Relaxed crystal structures

LiScVO4 (Cmcm), relaxed in r2SCAN:
{"group": "Cmcm", "cell": {"a": 5.676, "b": 8.712, "c": 6.347}, "sites": [["Li", "4c", 0, 0.3482, 0.25], ["Sc", "4a", 0, 0, 0], ["V", "4c", 0, 0.6554, 0.25], ["O", "8f", 0, 0.2429, 0.5176], ["O", "8g", 0.2497, 0.5134, 0.25]]}

MgAlVO4 (Cmcm), relaxed in r2SCAN:
{"group": "Cmcm", "cell": {"a": 5.569, "b": 8.588, "c": 6.152}, "sites": [["Mg", "4c", 0, 0.3372, 0.25], ["V", "4a", 0, 0, 0], ["Al", "4c", 0, 0.6548, 0.25], ["O", "8f", 0, 0.2263, 0.5219], ["O", "8g", 0.2418, 0.5157, 0.25]]}

YBeVO4 (P21/m), relaxed in r2SCAN:
{"group": "P2_1/m", "cell": {"a": 4.856, "b": 6.451, "c": 5.172, "beta": 115.71}, "sites": [["Y", "2e", 0.2467, 0.25, 0.6089], ["Be", "2e", 0.6388, 0.25, 0.3175], ["V", "2a", 0, 0, 0], ["O", "2e", 0.2746, 0.25, 0.1783], ["O", "2e", 0.758, 0.25, 0.6887], ["O", "4f", 0.2055, 0.5583, 0.7618]]}

YBeGaO4 (P21/m), no spin, relaxed in r2SCAN:
{"group": "P2_1/m", "cell": {"a": 4.807, "b": 6.447, "c": 5.134, "beta": 114.54}, "sites": [["Y", "2e", 0.2388, 0.25, 0.6016], ["Be", "2e", 0.636, 0.25, 0.3044], ["Ga", "2a", 0, 0, 0], ["O", "2e", 0.2712, 0.25, 0.1652], ["O", "2e", 0.7475, 0.25, 0.6793], ["O", "4f", 0.199, 0.5568, 0.7638]]}

LiVSiO4 (Cmcm), relaxed in r2SCAN:
{"group": "Cmcm", "cell": {"a": 5.45, "b": 8.178, "c": 6.083}, "sites": [["Li", "4c", 0, 0.3314, 0.25], ["V", "4a", 0, 0, 0], ["Si", "4c", 0, 0.6514, 0.25], ["O", "8f", 0, 0.2357, 0.533], ["O", "8g", 0.2396, 0.5261, 0.25]]}

LiTiVO4 (Cmcm), relaxed in r2SCAN:
{"group": "Cmcm", "cell": {"a": 5.66, "b": 8.647, "c": 6.101}, "sites": [["Li", "4c", 0, 0.3375, 0.25], ["V", "4a", 0, 0, 0], ["Ti", "4c", 0, 0.6522, 0.25], ["O", "8f", 0, 0.2257, 0.5143], ["O", "8g", 0.2519, 0.5125, 0.25]]}

MgVSiO4 (Cmcm), relaxed in r2SCAN:
{"group": "Cmcm", "cell": {"a": 5.65, "b": 8.643, "c": 6.13}, "sites": [["Mg", "4c", 0, 0.3382, 0.25], ["V", "4a", 0, 0, 0], ["Si", "4c", 0, 0.6481, 0.25], ["O", "8f", 0, 0.2445, 0.5356], ["O", "8g", 0.2253, 0.5245, 0.25]]}

LiYVO4 (Cmcm), relaxed in r2SCAN:
{"group": "Cmcm", "cell": {"a": 5.868, "b": 8.888, "c": 6.75}, "sites": [["Li", "4c", 0, 0.3497, 0.25], ["Y", "4a", 0, 0, 0], ["V", "4c", 0, 0.6496, 0.25], ["O", "8f", 0, 0.2563, 0.5251], ["O", "8g", 0.2424, 0.5132, 0.25]]}
